Relaxed structures from a DFT study of Ge on Se's site in free-standing monolayer GeSe (puckered)

They can include metastable forms and reference structures, such as a clean host or a free molecule. Learned potentials proposed many of the starting structures, and made any amorphous part.

A slab (Ge51Se49, charge -1, net moment 1 μB), relaxed in r2SCAN+rVV10:
100
Lattice="18.8253 0 0 0 23.1651 0 0 0 19" pbc="T T F"
Ge 0.003 22.994 7.98
Se 1.945 21.328 8.078
Se 16.886 21.328 8.078
Ge 3.828 23.096 8.132
Ge 15.005 23.097 8.133
Ge 7.543 18.404 8.218
Ge 11.29 18.404 8.218
Ge 0.003 18.523 8.208
Ge 7.555 23.1 8.175
Ge 11.276 23.101 8.175
Ge 7.507 4.634 8.325
Ge 11.327 4.634 8.326
Ge 3.781 18.524 8.292
Ge 15.051 18.523 8.29
Se 5.701 21.355 8.274
Se 9.416 21.364 8.313
Se 13.131 21.357 8.274
Se 5.638 2.895 8.419
Se 9.417 2.93 8.385
Se 13.195 2.894 8.421
Ge 0.003 4.515 8.416
Ge 3.706 4.579 8.365
Ge 15.128 4.577 8.367
Ge 0.004 9.23 8.439
Ge 3.745 9.241 8.431
Ge 15.088 9.24 8.432
Ge 7.526 9.259 8.417
Ge 11.307 9.259 8.418
Ge 0.003 13.874 8.385
Ge 3.752 13.872 8.386
Ge 7.517 13.877 8.398
Ge 11.316 13.876 8.398
Ge 15.081 13.871 8.384
Se 5.64 16.722 8.418
Se 9.417 16.658 8.39
Se 13.192 16.722 8.417
Se 1.882 16.802 8.424
Se 16.95 16.801 8.424
Se 5.643 7.535 8.543
Se 9.416 7.535 8.541
Se 13.19 7.535 8.544
Se 9.416 12.159 8.54
Se 1.882 2.823 8.588
Se 16.952 2.821 8.59
Se 1.876 7.507 8.577
Se 16.957 7.507 8.577
Se 1.876 12.145 8.558
Se 5.628 12.145 8.551
Se 13.204 12.144 8.551
Se 16.957 12.144 8.558
Ge 0.005 0.336 10.422
Se 3.834 0.382 10.613
Se 14.999 0.381 10.615
Se 7.558 0.52 10.63
Se 11.274 0.52 10.631
Se 7.549 19.045 10.645
Se 11.284 19.045 10.645
Se 0.003 19.269 10.609
Ge 1.762 21.094 10.555
Ge 17.065 21.09 10.555
Se 3.747 19.187 10.698
Se 15.084 19.187 10.697
Ge 5.624 2.17 10.837
Ge 13.208 2.169 10.839
Ge 9.416 2.254 10.812
Se 3.774 5.154 10.82
Se 7.526 5.156 10.794
Se 11.307 5.156 10.794
Se 15.059 5.153 10.821
Se 0.003 14.533 10.812
Se 3.745 14.533 10.818
Se 7.516 14.497 10.834
Se 11.317 14.496 10.833
Se 15.088 14.532 10.817
Ge 5.667 20.806 10.755
Ge 9.416 20.766 10.771
Ge 13.164 20.807 10.755
Se 0.004 5.126 10.865
Se 0.004 9.836 10.891
Se 3.76 9.835 10.884
Se 15.072 9.835 10.885
Se 7.532 9.85 10.869
Se 11.301 9.85 10.869
Ge 9.417 16.217 10.874
Ge 1.878 16.278 10.888
Ge 5.638 16.261 10.889
Ge 13.195 16.259 10.888
Ge 16.954 16.278 10.888
Ge 1.863 1.965 10.993
Ge 16.972 1.962 10.994
Ge 1.879 6.852 11.02
Ge 5.637 6.88 10.981
Ge 9.416 6.87 10.975
Ge 13.196 6.879 10.982
Ge 16.955 6.852 11.02
Ge 1.881 11.566 11.013
Ge 5.64 11.569 11.003
Ge 9.416 11.583 10.99
Ge 13.193 11.569 11.002
Ge 16.952 11.566 11.013

A slab (Ge51Se49, charge -2), relaxed in r2SCAN+rVV10:
100
Lattice="18.8253 0 0 0 23.1651 0 0 0 19" pbc="T T F"
Se 1.938 21.417 8.016
Se 16.887 21.415 8.016
Ge 7.505 4.618 8.148
Ge 11.321 4.618 8.148
Ge 7.506 13.887 8.15
Ge 11.319 13.887 8.15
Ge 7.544 18.405 8.053
Ge 11.281 18.405 8.053
Ge 0 18.669 8.14
Ge 3.834 23.084 8.069
Ge 7.544 23.075 8.081
Ge 11.282 23.075 8.081
Ge 14.991 23.083 8.068
Ge 0 4.427 8.164
Ge 3.68 4.506 8.162
Ge 15.145 4.507 8.162
Ge 0 9.205 8.187
Ge 3.722 9.22 8.182
Ge 15.103 9.22 8.182
Ge 7.504 9.261 8.172
Ge 11.321 9.262 8.172
Ge 0 13.921 8.16
Ge 3.734 13.915 8.152
Ge 15.092 13.916 8.152
Se 9.413 16.647 8.18
Se 5.638 16.739 8.186
Se 13.187 16.738 8.185
Ge 3.769 18.607 8.19
Ge 15.057 18.607 8.19
Se 5.713 21.333 8.202
Se 13.112 21.332 8.202
Se 9.413 21.357 8.211
Se 1.874 2.736 8.301
Se 16.951 2.737 8.301
Se 5.647 2.875 8.268
Se 9.413 2.919 8.251
Se 13.178 2.875 8.268
Se 1.863 7.481 8.338
Se 5.626 7.524 8.309
Se 13.199 7.524 8.309
Se 16.962 7.482 8.337
Se 9.413 7.555 8.304
Se 1.864 12.177 8.305
Se 5.596 12.167 8.286
Se 9.412 12.151 8.258
Se 13.229 12.167 8.285
Se 16.961 12.178 8.305
Se 1.855 16.895 8.257
Se 16.97 16.894 8.256
Ge -0.001 0.024 8.437
Se 7.555 0.533 10.528
Se 11.27 0.533 10.528
Se 7.567 18.985 10.5
Se 11.258 18.985 10.5
Ge 1.707 21.207 10.512
Ge 17.117 21.207 10.512
Se 3.836 0.42 10.553
Se 14.989 0.42 10.552
Se 0 5.071 10.636
Se 3.752 5.138 10.617
Se 15.073 5.138 10.617
Se 7.524 5.203 10.602
Se 11.301 5.203 10.602
Se 3.741 9.846 10.624
Se 15.084 9.846 10.624
Se 0 9.85 10.631
Se 7.514 9.876 10.612
Se 11.311 9.876 10.612
Se 7.501 14.462 10.583
Se 11.324 14.462 10.583
Se 0 14.551 10.586
Se 3.729 14.558 10.584
Se 15.096 14.558 10.584
Ge 5.632 16.277 10.647
Ge 13.193 16.277 10.647
Se 3.793 19.097 10.604
Se 15.032 19.095 10.605
Se 0 19.328 10.56
Ge 5.627 2.2 10.706
Ge 13.198 2.2 10.706
Ge 9.413 2.259 10.687
Ge 9.413 6.924 10.745
Ge 5.615 11.589 10.732
Ge 9.412 11.609 10.706
Ge 13.21 11.589 10.732
Ge 9.412 16.164 10.651
Ge 1.869 16.31 10.693
Ge 16.956 16.309 10.693
Ge 5.67 20.724 10.669
Ge 9.413 20.709 10.653
Ge 13.155 20.723 10.669
Ge 1.815 1.962 10.813
Ge 17.01 1.962 10.813
Ge 1.846 6.814 10.785
Ge 16.979 6.814 10.785
Ge 5.599 6.888 10.751
Ge 13.226 6.888 10.751
Ge 1.87 11.581 10.752
Ge 16.956 11.582 10.752
Ge 0 0.174 10.984

A slab (Ge51Se49, charge -2), relaxed in HSE06:
100
Lattice="18.9911 0 0 0 23.0254 0 0 0 19" pbc="T T F"
Ge 7.612 18.28 8
Ge 11.38 18.28 8
Se 1.949 21.255 7.973
Se 17.042 21.253 7.973
Ge 3.864 22.911 8.039
Ge 7.609 22.904 8.044
Ge 11.382 22.905 8.044
Ge 15.128 22.91 8.039
Ge 0 4.358 8.091
Ge 3.714 4.444 8.09
Ge 15.277 4.444 8.091
Ge 7.57 4.562 8.076
Ge 11.422 4.562 8.077
Ge 0 9.139 8.083
Ge 3.756 9.157 8.08
Ge 7.573 9.201 8.071
Ge 11.419 9.201 8.071
Ge 15.235 9.157 8.08
Se 9.496 12.066 8.129
Ge 0 13.84 8.069
Ge 3.768 13.833 8.061
Ge 7.572 13.807 8.061
Ge 11.42 13.807 8.061
Ge 15.224 13.832 8.06
Se 9.496 16.514 8.083
Se 5.688 16.615 8.086
Se 13.304 16.615 8.087
Ge 3.799 18.493 8.139
Ge 15.194 18.494 8.138
Ge 0.001 18.551 8.079
Se 5.766 21.158 8.149
Se 13.225 21.158 8.149
Se 1.892 2.666 8.234
Se 17.099 2.667 8.237
Se 5.697 2.815 8.199
Se 13.294 2.815 8.2
Se 9.496 2.864 8.178
Se 1.881 7.414 8.22
Se 17.111 7.413 8.22
Se 5.678 7.46 8.191
Se 9.496 7.488 8.189
Se 13.313 7.46 8.192
Se 1.88 12.091 8.181
Se 5.643 12.079 8.16
Se 13.348 12.079 8.16
Se 17.112 12.091 8.181
Se 1.873 16.772 8.159
Se 17.119 16.773 8.159
Se 9.496 21.187 8.159
Ge 0.001 0.012 8.455
Se 3.873 0.376 10.518
Se 15.118 0.375 10.519
Se 7.623 0.499 10.488
Se 11.368 0.5 10.489
Se 0 5.028 10.545
Se 3.788 5.098 10.53
Se 15.203 5.099 10.532
Se 7.591 5.164 10.521
Se 11.4 5.164 10.521
Se 0 9.775 10.523
Se 3.774 9.771 10.519
Se 7.581 9.806 10.508
Se 11.41 9.806 10.508
Se 15.218 9.771 10.519
Se 7.565 14.337 10.5
Se 11.426 14.337 10.5
Se 0 14.434 10.501
Se 3.762 14.439 10.498
Se 15.23 14.439 10.498
Ge 5.677 16.167 10.547
Ge 13.314 16.166 10.547
Se 7.638 18.813 10.457
Se 11.354 18.813 10.457
Se 0 19.155 10.511
Ge 17.288 21.049 10.464
Ge 1.7 21.052 10.464
Ge 5.678 2.166 10.641
Ge 9.496 2.231 10.618
Ge 13.314 2.165 10.642
Ge 5.65 6.852 10.636
Ge 9.495 6.888 10.633
Ge 13.341 6.853 10.637
Ge 1.886 11.508 10.626
Ge 5.666 11.518 10.606
Ge 9.496 11.546 10.577
Ge 13.326 11.519 10.606
Ge 17.106 11.508 10.627
Ge 9.496 16.038 10.553
Ge 1.889 16.193 10.594
Ge 17.103 16.194 10.594
Se 3.838 18.917 10.564
Se 15.154 18.919 10.563
Ge 9.496 20.542 10.598
Ge 5.72 20.553 10.614
Ge 13.271 20.554 10.614
Ge 1.847 1.94 10.746
Ge 17.144 1.94 10.747
Ge 1.864 6.774 10.668
Ge 17.128 6.774 10.669
Ge 0.001 0.157 11.027

A slab (Ge51Se49), relaxed in r2SCAN+rVV10:
100
Lattice="18.8253 0 0 0 23.1651 0 0 0 19" pbc="T T F"
Ge 18.792 23.027 7.47
Se 16.899 21.341 7.74
Ge 14.996 23.062 7.768
Se 1.881 21.365 7.879
Ge 3.742 23.154 7.89
Ge 18.803 18.436 7.953
Se 13.078 21.337 8.022
Ge 11.24 23.131 8.03
Ge 7.504 23.159 8.008
Se 1.976 2.999 8.145
Ge 18.789 4.52 8.077
Ge 3.831 4.73 8.088
Ge 3.73 18.507 8.07
Ge 7.487 18.459 8.074
Ge 11.236 18.469 8.07
Ge 15.032 18.492 8.054
Se 5.627 21.424 8.091
Se 5.664 2.929 8.185
Se 9.463 2.896 8.24
Ge 7.567 4.632 8.155
Ge 11.403 4.574 8.242
Ge 18.813 9.223 8.242
Ge 3.788 9.256 8.228
Ge 3.77 13.812 8.191
Ge 15.049 13.842 8.207
Ge 18.815 13.818 8.18
Ge 7.533 13.862 8.239
Ge 11.309 13.881 8.244
Se 16.908 16.753 8.225
Se 9.364 21.414 8.16
Se 1.898 7.527 8.337
Se 5.708 7.549 8.343
Ge 11.372 9.142 8.272
Ge 7.62 9.226 8.257
Ge 15.071 9.19 8.281
Se 9.357 16.713 8.257
Se 1.864 16.758 8.25
Se 5.585 16.765 8.297
Se 13.171 16.785 8.287
Se 13.29 2.795 8.38
Ge 15.319 4.332 8.403
Se 9.477 7.442 8.413
Se 13.246 7.405 8.445
Se 16.942 7.485 8.412
Se 1.878 12.098 8.359
Se 5.664 12.103 8.383
Se 13.169 12.135 8.414
Se 16.929 12.113 8.375
Se 9.435 12.16 8.411
Se 17.206 2.58 8.485
Ge 18.587 0.861 9.788
Ge 16.972 20.857 10.152
Se 14.969 0.207 10.281
Ge 1.814 21.044 10.344
Se 3.648 0.514 10.353
Se 18.798 19.226 10.37
Se 11.27 0.498 10.519
Se 7.477 0.551 10.47
Se 7.456 19.136 10.499
Se 11.252 19.108 10.483
Se 3.653 19.266 10.49
Se 15.103 19.278 10.497
Ge 13.126 20.964 10.526
Ge 5.542 2.235 10.606
Ge 1.76 2.288 10.556
Se 0.055 5.117 10.555
Se 7.544 5.119 10.635
Se 3.807 5.184 10.569
Se 3.737 14.472 10.632
Se 15.061 14.508 10.644
Se 18.811 14.481 10.618
Ge 9.371 20.824 10.624
Ge 5.605 20.922 10.565
Ge 9.386 2.25 10.669
Se 11.358 5.054 10.711
Se 0.006 9.81 10.7
Se 3.779 9.8 10.694
Se 7.574 9.808 10.712
Se 11.327 9.789 10.714
Se 15.071 9.814 10.728
Se 7.503 14.505 10.677
Se 11.295 14.549 10.682
Ge 1.865 16.202 10.72
Ge 16.942 16.226 10.704
Ge 9.383 16.267 10.735
Ge 13.262 2.091 10.779
Se 15.153 5.054 10.788
Ge 1.893 6.867 10.776
Ge 5.676 6.891 10.784
Ge 1.892 11.531 10.822
Ge 5.668 11.524 10.837
Ge 16.952 11.54 10.838
Ge 5.607 16.22 10.761
Ge 13.184 16.256 10.757
Ge 9.457 6.798 10.853
Ge 13.257 6.775 10.891
Ge 17.022 6.821 10.85
Ge 9.454 11.531 10.859
Ge 13.188 11.534 10.867
Ge 17.094 22.994 11.53

A slab (Ge51Se49), relaxed in HSE06:
100
Lattice="18.9911 0 0 0 23.0254 0 0 0 19" pbc="T T F"
Ge 18.952 22.871 7.458
Se 17.048 21.182 7.752
Ge 15.135 22.911 7.779
Se 1.902 21.217 7.858
Ge 3.773 23.015 7.894
Ge 7.57 -0.001 8.017
Ge 18.969 18.324 7.95
Se 13.195 21.195 8.021
Ge 11.34 22.992 8.04
Se 1.987 2.972 8.125
Ge 18.96 4.495 8.056
Ge 7.631 4.596 8.136
Ge 3.858 4.701 8.066
Ge 3.76 18.404 8.07
Ge 7.55 18.36 8.079
Ge 11.337 18.375 8.081
Ge 15.167 18.384 8.057
Se 5.677 21.287 8.081
Se 5.708 2.895 8.155
Se 9.547 2.858 8.209
Ge 11.503 4.54 8.218
Ge 11.469 9.085 8.233
Ge 15.202 9.14 8.245
Ge 3.828 9.208 8.191
Ge 7.689 9.165 8.217
Ge 18.979 9.178 8.207
Ge 3.806 13.735 8.166
Ge 18.982 13.737 8.156
Ge 7.603 13.796 8.218
Ge 11.405 13.812 8.225
Ge 15.179 13.767 8.186
Se 1.883 16.648 8.231
Se 9.439 16.614 8.236
Se 17.057 16.639 8.205
Se 9.448 21.275 8.155
Se 13.414 2.759 8.347
Se 1.918 7.483 8.281
Se 5.762 7.49 8.286
Se 1.898 12.014 8.307
Se 5.719 12.028 8.333
Se 17.076 12.031 8.325
Se 5.634 16.66 8.274
Se 13.287 16.681 8.275
Ge 15.459 4.301 8.377
Se 9.562 7.376 8.362
Se 13.359 7.352 8.394
Se 17.09 7.438 8.36
Se 9.517 12.089 8.367
Se 13.281 12.06 8.367
Se 17.368 2.55 8.46
Ge 18.742 0.852 9.781
Ge 17.128 20.718 10.156
Se 15.101 0.188 10.288
Ge 1.837 20.916 10.322
Se 3.673 0.504 10.356
Se 18.964 19.096 10.371
Se 7.541 0.545 10.477
Se 11.375 0.486 10.525
Ge 1.764 2.291 10.541
Se 0.062 5.097 10.529
Se 3.84 5.155 10.543
Se 7.518 19.01 10.509
Se 11.348 18.982 10.499
Se 3.684 19.14 10.492
Se 15.25 19.152 10.504
Ge 13.251 20.844 10.524
Ge 5.583 2.231 10.581
Ge 9.468 2.247 10.643
Se 7.61 5.078 10.612
Se 3.772 14.363 10.613
Se 15.193 14.4 10.629
Se 18.978 14.367 10.599
Ge 9.451 20.7 10.62
Ge 5.65 20.803 10.554
Se 11.46 5.012 10.685
Ge 1.914 6.849 10.723
Ge 5.726 6.86 10.731
Se 0.007 9.743 10.666
Se 3.818 9.732 10.657
Se 7.643 9.736 10.672
Se 11.424 9.72 10.676
Se 15.201 9.748 10.694
Se 7.57 14.409 10.661
Se 11.392 14.449 10.669
Ge 1.884 16.088 10.697
Ge 5.657 16.118 10.735
Ge 13.297 16.15 10.74
Ge 17.093 16.114 10.681
Ge 9.466 16.175 10.71
Ge 13.377 2.089 10.752
Se 15.286 5.026 10.758
Ge 13.374 6.74 10.841
Ge 9.541 6.758 10.805
Ge 17.173 6.795 10.801
Ge 1.912 11.462 10.77
Ge 5.723 11.456 10.785
Ge 9.536 11.462 10.812
Ge 13.3 11.467 10.818
Ge 17.1 11.473 10.788
Ge 17.235 22.867 11.542

A slab (Ge51Se49, charge +2), relaxed in HSE06:
100
Lattice="18.9911 0 0 0 23.0254 0 0 0 19" pbc="T T F"
Se 17.044 3.126 7.822
Ge 18.907 22.756 7.766
Ge 15.182 22.91 7.997
Ge 15.053 4.826 8.109
Ge 11.393 0.001 8.211
Se 13.275 2.962 8.157
Ge 0.145 4.599 8.195
Ge 11.343 4.668 8.227
Se 17.042 21.134 8.224
Ge 7.608 0.009 8.303
Ge 15.191 9.233 8.339
Ge 0.02 18.287 8.293
Ge 11.392 18.35 8.349
Ge 15.178 18.287 8.311
Ge 3.837 0.063 8.355
Se 9.49 2.911 8.403
Ge 7.662 4.711 8.406
Se 13.303 7.475 8.447
Se 17.096 7.495 8.421
Ge 3.768 9.141 8.425
Ge 7.561 9.102 8.426
Ge 11.406 9.231 8.42
Ge 18.983 9.248 8.403
Ge 0.024 13.75 8.397
Ge 3.823 13.729 8.439
Ge 7.571 13.707 8.441
Ge 11.339 13.713 8.4
Ge 15.178 13.764 8.385
Ge 3.787 18.383 8.393
Ge 7.596 18.399 8.395
Se 1.913 21.311 8.388
Se 9.499 21.306 8.435
Se 13.301 21.274 8.361
Se 5.704 3.043 8.533
Se 5.59 7.257 8.456
Se 1.855 7.468 8.532
Se 9.505 7.467 8.453
Se 9.447 11.935 8.539
Se 1.923 12.005 8.547
Se 13.266 12.023 8.498
Se 17.093 12.04 8.504
Se 1.931 16.605 8.522
Se 13.266 16.589 8.527
Se 17.098 16.582 8.473
Se 5.683 21.319 8.492
Ge 3.957 4.857 8.567
Se 5.698 11.974 8.611
Se 5.688 16.68 8.57
Se 9.483 16.659 8.562
Se 1.605 2.526 8.738
Ge 17.227 2.151 9.988
Ge 0.35 0.817 10.158
Se 15.33 0.742 10.444
Se 11.501 0.649 10.65
Ge 13.32 2.458 10.611
Se 15.258 5.015 10.614
Se 18.891 5.054 10.646
Se 11.449 5.113 10.728
Se 18.974 18.969 10.733
Ge 17.113 20.706 10.734
Se 7.656 0.613 10.76
Ge 17.061 6.83 10.844
Se 15.19 9.738 10.812
Se 7.612 19.041 10.839
Se 11.436 19.042 10.789
Se 15.229 18.991 10.756
Se 3.741 19.06 10.843
Se 3.918 0.592 10.857
Ge 9.565 2.342 10.86
Se 7.65 5.199 10.889
Ge 13.36 6.797 10.882
Ge 9.574 6.906 10.925
Se 3.775 9.646 10.896
Se 7.557 9.561 10.89
Se 11.407 9.697 10.897
Se 18.961 9.742 10.872
Se 0.005 14.312 10.86
Se 3.808 14.331 10.895
Se 7.59 14.341 10.89
Se 11.355 14.278 10.862
Se 15.181 14.311 10.854
Ge 1.826 20.737 10.871
Ge 13.338 20.739 10.853
Ge 9.523 20.769 10.914
Ge 5.803 2.347 10.984
Se 3.744 5.16 11.007
Ge 1.778 6.85 10.977
Ge 5.724 6.906 10.968
Ge 1.893 11.436 11.008
Ge 9.465 11.36 11
Ge 13.304 11.472 10.964
Ge 17.068 11.491 10.971
Ge 1.902 16.049 10.997
Ge 13.261 16.015 10.991
Ge 17.091 16.04 10.955
Ge 5.696 16.072 11.03
Ge 9.492 16.054 11.022
Ge 5.7 20.762 10.962
Ge 5.686 11.353 11.062
Ge 2.117 2.32 11.234

A slab (Ge51Se49, charge +1, net moment 1 μB), relaxed in HSE06:
100
Lattice="18.9911 0 0 0 23.0254 0 0 0 19" pbc="T T F"
Ge 18.989 22.756 7.915
Se 1.936 21.202 7.996
Se 17.051 21.21 8.001
Ge 3.854 -0.002 8.123
Ge 15.135 0.004 8.119
Ge 0 18.278 8.141
Se 5.709 21.261 8.24
Se 13.283 21.265 8.241
Ge 7.623 22.994 8.178
Ge 11.368 22.996 8.176
Ge 15.209 18.349 8.265
Ge 3.781 18.353 8.267
Ge 7.589 18.352 8.278
Ge 11.402 18.351 8.276
Se 9.496 21.24 8.302
Se 5.676 2.87 8.4
Se 9.492 2.893 8.37
Se 13.311 2.874 8.383
Ge 0.007 4.579 8.426
Ge 3.759 4.586 8.412
Ge 7.58 4.619 8.366
Ge 11.402 4.621 8.362
Ge 15.227 4.593 8.399
Ge 0 13.722 8.434
Ge 3.803 13.732 8.443
Ge 15.188 13.734 8.443
Se 1.907 16.598 8.422
Se 17.085 16.596 8.421
Se 17.125 2.828 8.518
Ge -0.001 9.181 8.524
Ge 3.794 9.181 8.511
Ge 7.594 9.161 8.494
Ge 11.398 9.157 8.495
Ge 15.195 9.178 8.508
Ge 7.596 13.772 8.475
Ge 11.394 13.773 8.474
Se 5.671 16.641 8.479
Se 9.496 16.625 8.451
Se 13.32 16.638 8.478
Se 1.865 2.821 8.559
Se 5.688 7.434 8.576
Se 9.496 7.421 8.569
Se 13.304 7.427 8.576
Se 17.09 7.449 8.616
Se 1.899 7.45 8.617
Se 1.903 12.001 8.602
Se 5.714 12.023 8.62
Se 9.496 12.048 8.626
Se 13.276 12.026 8.618
Se 17.087 12.002 8.601
Ge 0.024 0.583 10.283
Se -0.001 19.071 10.548
Ge 1.795 20.861 10.478
Ge 17.191 20.859 10.485
Se 3.839 0.392 10.625
Se 15.158 0.411 10.619
Se 7.611 0.501 10.65
Se 11.384 0.509 10.647
Se 7.573 19.002 10.711
Se 11.421 19.002 10.709
Se 3.701 19.121 10.693
Se 15.286 19.117 10.69
Ge 5.684 20.769 10.726
Ge 13.309 20.768 10.727
Ge 5.696 2.185 10.826
Ge 13.293 2.201 10.811
Ge 9.495 2.254 10.806
Se 11.403 5.054 10.849
Ge 9.497 20.722 10.777
Ge 17.042 2.064 10.904
Se 3.798 5.074 10.874
Se 7.587 5.06 10.851
Se 15.196 5.059 10.868
Se 18.987 5.077 10.885
Se 0 14.376 10.871
Se 3.788 14.389 10.883
Se 7.591 14.431 10.913
Se 11.4 14.431 10.912
Se 15.203 14.389 10.883
Ge 1.892 16.113 10.914
Ge 17.099 16.113 10.914
Ge 9.496 16.17 10.937
Ge 1.972 2.064 10.96
Ge 5.693 6.805 11.024
Ge 9.496 6.784 11.016
Ge 13.301 6.793 11.023
Se -0.001 9.731 10.982
Se 3.807 9.728 10.972
Se 7.602 9.708 10.958
Se 11.391 9.707 10.958
Se 15.182 9.728 10.969
Ge 5.675 16.142 10.957
Ge 13.315 16.142 10.957
Ge 1.9 6.807 11.061
Ge 17.086 6.803 11.059
Ge 9.496 11.442 11.085
Ge 1.904 11.461 11.076
Ge 5.711 11.452 11.084
Ge 13.28 11.453 11.082
Ge 17.085 11.462 11.075

A slab (Ge51Se49, charge +1, net moment 1 μB), relaxed in HSE06:
100
Lattice="18.9911 0 0 0 23.0254 0 0 0 19" pbc="T T F"
Ge 0.031 22.801 7.733
Ge 15.212 0.003 8.033
Se 17.045 3.092 8.085
Ge 0.021 18.322 8.146
Se 1.975 21.204 8.114
Se 17.086 21.225 8.094
Ge 7.631 0.011 8.237
Ge 11.408 0.035 8.17
Se 13.278 2.964 8.245
Ge 15.091 4.799 8.19
Ge 11.424 18.39 8.248
Ge 15.212 18.366 8.217
Ge 3.85 23.019 8.222
Ge 0.067 4.653 8.315
Ge 11.344 4.67 8.257
Ge 15.18 9.229 8.328
Ge 0.014 13.769 8.316
Ge 3.817 13.777 8.349
Ge 11.376 13.772 8.341
Ge 15.185 13.765 8.31
Ge 3.815 18.389 8.26
Ge 7.624 18.395 8.272
Se 5.73 21.295 8.347
Se 9.526 21.312 8.337
Se 13.326 21.332 8.27
Se 9.46 2.922 8.375
Ge 7.563 4.662 8.37
Se 13.271 7.495 8.435
Se 17.092 7.492 8.443
Ge 7.543 9.142 8.363
Ge 0.01 9.224 8.372
Ge 3.787 9.191 8.402
Ge 11.355 9.215 8.367
Ge 7.591 13.788 8.372
Se 1.934 16.636 8.383
Se 17.096 16.625 8.362
Se 5.715 16.677 8.446
Se 9.525 16.671 8.433
Se 13.315 16.657 8.429
Se 5.648 2.903 8.505
Ge 3.712 4.527 8.538
Se 5.633 7.385 8.486
Se 9.466 7.448 8.462
Se 1.895 7.476 8.528
Se 1.917 12.045 8.482
Se 5.709 12.05 8.52
Se 9.475 12.042 8.494
Se 13.273 12.039 8.457
Se 17.096 12.045 8.452
Se 1.675 2.662 8.77
Ge 0.283 0.784 10.107
Ge 17.189 2.247 10.368
Se 15.294 0.645 10.5
Se 11.463 0.616 10.624
Se 0.007 19.016 10.57
Ge 1.849 20.79 10.591
Ge 17.177 20.796 10.572
Se 3.887 0.424 10.747
Se 7.655 0.549 10.707
Ge 13.339 2.373 10.685
Se 11.401 5.133 10.742
Se 15.191 5.125 10.686
Se 7.636 19.016 10.714
Se 3.753 19.073 10.705
Se 11.465 19.054 10.685
Se 15.277 19.085 10.657
Ge 13.352 20.791 10.748
Ge 9.537 2.316 10.819
Se 7.588 5.148 10.838
Se 18.908 5.148 10.764
Se 7.571 9.7 10.823
Se 11.381 9.742 10.83
Se 15.183 9.764 10.792
Se 18.979 9.774 10.829
Se 0.006 14.378 10.764
Se 3.806 14.396 10.798
Se 7.61 14.414 10.821
Se 11.402 14.375 10.793
Se 15.202 14.366 10.763
Ge 17.098 16.104 10.841
Ge 5.724 20.741 10.818
Ge 9.539 20.757 10.805
Ge 5.735 2.207 10.94
Se 3.754 5.146 10.931
Ge 9.504 6.876 10.922
Ge 13.294 6.867 10.883
Ge 17.041 6.903 10.89
Se 3.793 9.754 10.858
Ge 1.895 11.5 10.947
Ge 9.468 11.45 10.95
Ge 13.282 11.49 10.919
Ge 17.076 11.506 10.919
Ge 1.903 16.116 10.863
Ge 5.704 16.135 10.912
Ge 9.52 16.132 10.903
Ge 13.308 16.097 10.893
Ge 1.834 6.885 10.977
Ge 5.686 6.884 10.957
Ge 5.704 11.468 10.977
Ge 2.073 2.102 11.267

A slab (Ge51Se49), relaxed in HSE06:
100
Lattice="18.9911 0 0 0 23.0254 0 0 0 19" pbc="T T F"
Ge 0.002 22.75 7.888
Se 1.948 21.164 8.023
Se 17.045 21.165 8.022
Ge 0.001 18.297 8.159
Ge 3.849 22.984 8.159
Ge 7.618 22.983 8.239
Ge 11.374 22.983 8.239
Ge 15.143 22.986 8.158
Ge 7.598 18.331 8.293
Ge 11.395 18.332 8.293
Ge 3.789 18.368 8.311
Ge 15.204 18.369 8.311
Se 5.723 21.239 8.297
Se 13.27 21.239 8.296
Se 9.496 2.874 8.448
Ge 7.572 4.591 8.424
Ge 11.419 4.591 8.423
Ge 0 13.731 8.428
Ge 3.8 13.742 8.438
Ge 15.192 13.742 8.438
Se 1.912 16.612 8.431
Se 17.081 16.612 8.431
Se 9.496 21.237 8.35
Se 5.666 2.853 8.488
Se 13.325 2.854 8.487
Ge 0.001 4.56 8.541
Ge 3.739 4.565 8.491
Ge 15.251 4.568 8.489
Ge 0.001 9.166 8.532
Ge 3.795 9.167 8.521
Ge 7.6 9.155 8.503
Ge 11.391 9.155 8.503
Ge 15.197 9.167 8.52
Ge 7.59 13.782 8.466
Ge 11.402 13.781 8.466
Se 5.672 16.636 8.491
Se 9.497 16.593 8.455
Se 13.321 16.636 8.492
Se 5.696 7.435 8.623
Se 9.496 7.417 8.623
Se 13.296 7.436 8.622
Se 1.902 12.012 8.599
Se 5.706 12.031 8.611
Se 13.286 12.03 8.61
Se 17.09 12.012 8.598
Se 9.496 12.066 8.611
Se 1.859 2.82 8.699
Se 17.131 2.823 8.695
Se 1.9 7.441 8.661
Se 17.092 7.441 8.66
Ge 0.001 0.515 10.274
Ge 1.795 20.856 10.479
Ge 17.199 20.858 10.478
Se 15.156 0.337 10.65
Se 0.001 19.056 10.558
Se 3.837 0.336 10.651
Se 7.611 0.479 10.707
Se 11.382 0.48 10.706
Se 7.586 18.963 10.721
Se 11.408 18.964 10.721
Se 3.713 19.098 10.737
Se 15.281 19.1 10.737
Ge 5.69 20.733 10.781
Ge 9.497 20.681 10.817
Ge 13.303 20.734 10.78
Ge 5.663 2.129 10.9
Ge 13.329 2.13 10.899
Ge 9.496 2.224 10.877
Se 3.806 5.105 10.939
Se 7.587 5.063 10.899
Se 11.405 5.063 10.898
Se 15.185 5.106 10.937
Se 0 14.383 10.861
Se 3.784 14.393 10.876
Se 7.587 14.417 10.906
Se 11.406 14.417 10.905
Se 15.208 14.392 10.875
Ge 1.891 16.123 10.913
Ge 17.101 16.123 10.913
Ge 9.496 16.151 10.937
Se 0 5.125 10.983
Se 7.605 9.746 10.955
Se 11.387 9.746 10.955
Se 0 9.753 10.982
Se 3.808 9.752 10.973
Se 15.184 9.752 10.973
Ge 5.677 16.138 10.962
Ge 13.315 16.138 10.962
Ge 1.931 1.977 11.092
Ge 17.062 1.98 11.087
Ge 1.909 6.84 11.112
Ge 5.702 6.818 11.069
Ge 9.496 6.78 11.063
Ge 13.289 6.818 11.069
Ge 17.082 6.84 11.111
Ge 1.904 11.482 11.067
Ge 5.709 11.48 11.07
Ge 9.496 11.482 11.067
Ge 13.283 11.479 11.07
Ge 17.087 11.482 11.067
